Relaxed structures from a DFT study of CHCHCCHCHC adsorbed on Si-terminated C49-TiSi2(021) (axes a < c < b)

They can include metastable forms and reference structures, such as a clean host or a free molecule. Learned potentials proposed many of the starting structures, and made any amorphous part.

A slab (C6H4Si60Ti30), relaxed in rev-vdW-DF2 with the first 50 atoms held:
100
Lattice="11.7086 0 0 -1.6479 11.592 0 0 0 25" pbc="T T F"
Si 1.822 2.099 6
Si 10.859 4.418 6
Si 8.188 6.736 6
Si 5.517 9.055 6
Si 2.845 11.373 6
Si 8.806 2.053 6.371
Si 6.135 4.371 6.371
Si 3.464 6.689 6.371
Si 0.793 9.008 6.371
Si 9.83 11.326 6.371
Ti 7.108 0.096 7.026
Ti 4.437 2.414 7.026
Ti 1.766 4.732 7.026
Ti -0.906 7.051 7.026
Ti 8.132 9.369 7.026
Ti 11.299 2.226 7.299
Ti 8.627 4.544 7.299
Ti 5.956 6.863 7.299
Ti 3.285 9.181 7.299
Ti 0.614 11.499 7.299
Si 9.6 0.269 7.954
Si 6.929 2.587 7.954
Si 4.258 4.906 7.954
Si 1.586 7.224 7.954
Si -1.085 9.543 7.954
Si 4.876 0.222 8.325
Si 2.205 2.541 8.325
Si -0.466 4.859 8.325
Si 8.571 7.177 8.325
Si 5.9 9.496 8.325
Si 0.732 0.844 9.162
Si 9.77 3.162 9.162
Si 7.098 5.481 9.162
Si 4.427 7.799 9.162
Si 1.756 10.117 9.162
Si 7.717 0.797 9.533
Si 5.045 3.115 9.533
Si 2.374 5.434 9.533
Si -0.297 7.752 9.533
Si 8.74 10.07 9.533
Ti 3.347 1.158 10.188
Ti 0.676 3.477 10.188
Ti 9.713 5.795 10.188
Ti 7.042 8.114 10.188
Ti 4.371 10.432 10.188
Ti 10.209 0.97 10.46
Ti 7.538 3.289 10.46
Ti 4.866 5.607 10.46
Ti 2.195 7.926 10.46
Ti -0.476 10.244 10.46
Si 5.864 1.333 11.128
Si 3.165 3.676 11.13
Si 0.502 5.969 11.14
Si 9.54 8.289 11.136
Si 6.871 10.613 11.137
Si 1.106 1.288 11.472
Si 10.175 3.634 11.506
Si 7.508 5.954 11.5
Si 4.832 8.265 11.513
Si 2.139 10.541 11.467
Si 8.681 1.947 12.325
Si 3.381 6.569 12.342
Si 0.703 8.844 12.34
Si 9.716 11.196 12.322
Si 6.022 4.286 12.37
Si 3.927 1.83 12.68
Si 1.249 4.113 12.805
Si 10.295 6.462 12.808
Si 7.64 8.794 12.816
Si 4.957 11.126 12.835
Ti 11.241 2.166 13.323
Ti 8.587 4.495 13.313
Ti 5.94 6.835 13.327
Ti 3.246 9.15 13.33
Ti 0.552 11.418 13.25
Ti 10.187 9.001 13.625
Ti 7.493 11.344 13.613
Ti 6.404 2.092 13.688
Ti 3.735 4.369 13.721
Ti 1.163 6.6 13.653
Si 4.619 0.029 14.249
Si 2.089 2.233 14.273
Si -0.608 4.731 14.323
Si 8.505 7.091 14.366
Si 5.858 9.432 14.375
Si 8.878 2.17 14.633
Si 9.936 11.427 14.641
Si 6.277 4.619 14.681
Si 3.636 6.948 14.72
Si 0.931 9.082 14.662
C 2.484 5.581 15.091
C 5.216 1.252 15.503
C 3.205 2.929 15.618
C 4.457 2.352 15.985
H 6.05 0.958 16.155
C 2.128 5.007 16.366
C 2.501 3.733 16.641
H 4.887 2.826 16.882
H 1.554 5.589 17.098
H 2.267 3.27 17.607

A slab (C6H4Si60Ti30), relaxed in rev-vdW-DF2 with the first 50 atoms held:
100
Lattice="11.7086 0 0 -1.6479 11.592 0 0 0 25" pbc="T T F"
Si 1.822 2.099 6
Si 10.859 4.418 6
Si 8.188 6.736 6
Si 5.517 9.055 6
Si 2.845 11.373 6
Si 8.806 2.053 6.371
Si 6.135 4.371 6.371
Si 3.464 6.689 6.371
Si 0.793 9.008 6.371
Si 9.83 11.326 6.371
Ti 7.108 0.096 7.026
Ti 4.437 2.414 7.026
Ti 1.766 4.732 7.026
Ti -0.906 7.051 7.026
Ti 8.132 9.369 7.026
Ti 11.299 2.226 7.299
Ti 8.627 4.544 7.299
Ti 5.956 6.863 7.299
Ti 3.285 9.181 7.299
Ti 0.614 11.499 7.299
Si 9.6 0.269 7.954
Si 6.929 2.587 7.954
Si 4.258 4.906 7.954
Si 1.586 7.224 7.954
Si -1.085 9.543 7.954
Si 4.876 0.222 8.325
Si 2.205 2.541 8.325
Si -0.466 4.859 8.325
Si 8.571 7.177 8.325
Si 5.9 9.496 8.325
Si 0.732 0.844 9.162
Si 9.77 3.162 9.162
Si 7.098 5.481 9.162
Si 4.427 7.799 9.162
Si 1.756 10.117 9.162
Si 7.717 0.797 9.533
Si 5.045 3.115 9.533
Si 2.374 5.434 9.533
Si -0.297 7.752 9.533
Si 8.74 10.07 9.533
Ti 3.347 1.158 10.188
Ti 0.676 3.477 10.188
Ti 9.713 5.795 10.188
Ti 7.042 8.114 10.188
Ti 4.371 10.432 10.188
Ti 10.209 0.97 10.46
Ti 7.538 3.289 10.46
Ti 4.866 5.607 10.46
Ti 2.195 7.926 10.46
Ti -0.476 10.244 10.46
Si 5.835 1.359 11.107
Si 3.171 3.648 11.132
Si 0.504 5.973 11.135
Si 9.535 8.296 11.135
Si 6.869 10.602 11.143
Si 1.142 1.315 11.504
Si 10.186 3.643 11.521
Si 7.506 5.946 11.488
Si 4.808 8.237 11.512
Si 2.151 10.598 11.502
Si 6.053 4.225 12.327
Si 0.681 8.897 12.317
Si 9.713 11.231 12.339
Si 8.734 1.966 12.35
Si 3.377 6.551 12.36
Si 4.872 11.124 12.692
Si 3.933 1.802 12.799
Si 1.274 4.154 12.809
Si 10.304 6.476 12.8
Si 7.615 8.781 12.834
Ti 11.294 2.178 13.345
Ti 8.559 4.545 13.334
Ti 3.168 9.113 13.325
Ti 0.55 11.444 13.328
Ti 5.932 6.757 13.358
Ti 6.498 1.957 13.6
Ti 3.817 4.323 13.585
Ti 1.126 6.689 13.592
Ti 10.149 9.027 13.623
Ti 7.434 11.367 13.657
Si 5.583 9.441 14.21
Si 4.718 0.083 14.329
Si 2.14 2.433 14.346
Si -0.515 4.801 14.376
Si 8.544 7.076 14.363
Si 0.856 9.082 14.642
Si 9.083 2.447 14.73
Si 6.238 4.397 14.651
Si 3.56 6.689 14.726
Si 9.885 11.462 14.654
C 4.949 7.884 15.09
C 8.039 1.027 15.269
H 6.91 1.1 15.416
C 6.347 10.178 15.768
C 6.902 11.451 15.959
C 5.609 7.982 16.379
C 6.382 9.087 16.69
H 7.657 11.585 16.746
H 5.488 7.17 17.105
H 6.893 9.173 17.654

A slab (C6H4Si60Ti30), relaxed in rev-vdW-DF2 with the first 50 atoms held:
100
Lattice="11.7086 0 0 -1.6479 11.592 0 0 0 25" pbc="T T F"
Si 1.822 2.099 6
Si 10.859 4.418 6
Si 8.188 6.736 6
Si 5.517 9.055 6
Si 2.845 11.373 6
Si 8.806 2.053 6.371
Si 6.135 4.371 6.371
Si 3.464 6.689 6.371
Si 0.793 9.008 6.371
Si 9.83 11.326 6.371
Ti 7.108 0.096 7.026
Ti 4.437 2.414 7.026
Ti 1.766 4.732 7.026
Ti -0.906 7.051 7.026
Ti 8.132 9.369 7.026
Ti 11.299 2.226 7.299
Ti 8.627 4.544 7.299
Ti 5.956 6.863 7.299
Ti 3.285 9.181 7.299
Ti 0.614 11.499 7.299
Si 9.6 0.269 7.954
Si 6.929 2.587 7.954
Si 4.258 4.906 7.954
Si 1.586 7.224 7.954
Si -1.085 9.543 7.954
Si 4.876 0.222 8.325
Si 2.205 2.541 8.325
Si -0.466 4.859 8.325
Si 8.571 7.177 8.325
Si 5.9 9.496 8.325
Si 0.732 0.844 9.162
Si 9.77 3.162 9.162
Si 7.098 5.481 9.162
Si 4.427 7.799 9.162
Si 1.756 10.117 9.162
Si 7.717 0.797 9.533
Si 5.045 3.115 9.533
Si 2.374 5.434 9.533
Si -0.297 7.752 9.533
Si 8.74 10.07 9.533
Ti 3.347 1.158 10.188
Ti 0.676 3.477 10.188
Ti 9.713 5.795 10.188
Ti 7.042 8.114 10.188
Ti 4.371 10.432 10.188
Ti 10.209 0.97 10.46
Ti 7.538 3.289 10.46
Ti 4.866 5.607 10.46
Ti 2.195 7.926 10.46
Ti -0.476 10.244 10.46
Si 5.858 1.335 11.13
Si 3.155 3.657 11.12
Si 0.498 5.988 11.138
Si 9.542 8.289 11.137
Si 6.869 10.613 11.134
Si 1.119 1.29 11.492
Si 10.153 3.646 11.501
Si 7.508 5.935 11.51
Si 4.826 8.271 11.498
Si 2.139 10.535 11.476
Si 8.684 1.952 12.317
Si 9.709 11.184 12.309
Si 6.012 4.269 12.374
Si 3.388 6.574 12.351
Si 0.712 8.837 12.352
Si 3.948 1.814 12.727
Si 1.174 4.143 12.738
Si 10.304 6.459 12.812
Si 7.647 8.804 12.818
Si 4.96 11.115 12.808
Ti 11.202 2.16 13.286
Ti 5.958 6.86 13.288
Ti 3.264 9.137 13.34
Ti 0.552 11.407 13.297
Ti 8.565 4.505 13.364
Ti 6.448 2.069 13.613
Ti 3.678 4.294 13.63
Ti 10.194 9 13.622
Ti 7.483 11.359 13.613
Ti 1.193 6.579 13.71
Si 1.966 2.264 14.066
Si 4.643 0.06 14.281
Si -0.619 4.735 14.347
Si 8.538 7.117 14.38
Si 5.851 9.449 14.369
Si 8.89 2.185 14.63
Si 9.908 11.408 14.624
Si 3.863 6.892 14.72
Si 0.95 9.051 14.673
Si 6.196 4.825 14.75
C 2.604 5.65 15.122
C 5.094 3.504 15.538
C 5.648 0.957 15.574
C 2.64 4.408 15.762
C 5.879 2.295 15.887
C 3.718 3.475 15.907
H 6.369 0.269 16.039
H 1.678 3.986 16.102
H 3.416 2.538 16.395
H 6.733 2.495 16.546

A slab (C6H4Si60Ti30), relaxed in rev-vdW-DF2 with the first 50 atoms held:
100
Lattice="11.7086 0 0 -1.6479 11.592 0 0 0 25" pbc="T T F"
Si 1.822 2.099 6
Si 10.859 4.418 6
Si 8.188 6.736 6
Si 5.517 9.055 6
Si 2.845 11.373 6
Si 8.806 2.053 6.371
Si 6.135 4.371 6.371
Si 3.464 6.689 6.371
Si 0.793 9.008 6.371
Si 9.83 11.326 6.371
Ti 7.108 0.096 7.026
Ti 4.437 2.414 7.026
Ti 1.766 4.732 7.026
Ti -0.906 7.051 7.026
Ti 8.132 9.369 7.026
Ti 11.299 2.226 7.299
Ti 8.627 4.544 7.299
Ti 5.956 6.863 7.299
Ti 3.285 9.181 7.299
Ti 0.614 11.499 7.299
Si 9.6 0.269 7.954
Si 6.929 2.587 7.954
Si 4.258 4.906 7.954
Si 1.586 7.224 7.954
Si -1.085 9.543 7.954
Si 4.876 0.222 8.325
Si 2.205 2.541 8.325
Si -0.466 4.859 8.325
Si 8.571 7.177 8.325
Si 5.9 9.496 8.325
Si 0.732 0.844 9.162
Si 9.77 3.162 9.162
Si 7.098 5.481 9.162
Si 4.427 7.799 9.162
Si 1.756 10.117 9.162
Si 7.717 0.797 9.533
Si 5.045 3.115 9.533
Si 2.374 5.434 9.533
Si -0.297 7.752 9.533
Si 8.74 10.07 9.533
Ti 3.347 1.158 10.188
Ti 0.676 3.477 10.188
Ti 9.713 5.795 10.188
Ti 7.042 8.114 10.188
Ti 4.371 10.432 10.188
Ti 10.209 0.97 10.46
Ti 7.538 3.289 10.46
Ti 4.866 5.607 10.46
Ti 2.195 7.926 10.46
Ti -0.476 10.244 10.46
Si 5.833 1.346 11.135
Si 3.166 3.648 11.142
Si 0.494 5.976 11.12
Si 9.538 8.299 11.128
Si 6.887 10.61 11.129
Si 1.117 1.271 11.478
Si 10.157 3.652 11.494
Si 7.512 5.946 11.503
Si 4.849 8.264 11.503
Si 2.149 10.537 11.461
Si 6.051 4.258 12.33
Si 3.382 6.563 12.31
Si 0.689 8.863 12.309
Si 8.686 1.983 12.369
Si 9.758 11.22 12.507
Si 3.885 1.825 12.818
Si 1.243 4.173 12.752
Si 10.301 6.464 12.788
Si 7.668 8.813 12.818
Si 4.942 11.116 12.751
Ti 11.252 2.236 13.24
Ti 5.935 6.816 13.33
Ti 3.242 9.087 13.312
Ti 0.614 11.406 13.287
Ti 8.605 4.512 13.371
Ti 6.433 2.043 13.621
Ti 3.808 4.372 13.606
Ti 1.137 6.681 13.589
Ti 10.201 8.953 13.579
Ti 7.389 11.413 13.645
Si 5.754 9.325 14.217
Si 3.08 11.539 14.224
Si 8.504 7.092 14.342
Si 2.058 2.565 14.414
Si -0.542 4.806 14.356
Si 6.245 4.479 14.643
Si 3.555 6.76 14.623
Si 0.885 9.086 14.627
Si 9.133 2.445 14.885
Si 0.681 0.704 14.971
C 10.523 1.048 15.103
C 7.857 1.174 15.473
C 5.294 1.092 15.568
C 8.24 11.528 15.777
C 6.529 1.591 15.927
C 6.832 11.563 15.933
H 4.446 1.622 16.028
H 8.811 10.722 16.243
H 6.537 2.423 16.644
H 6.309 10.85 16.571
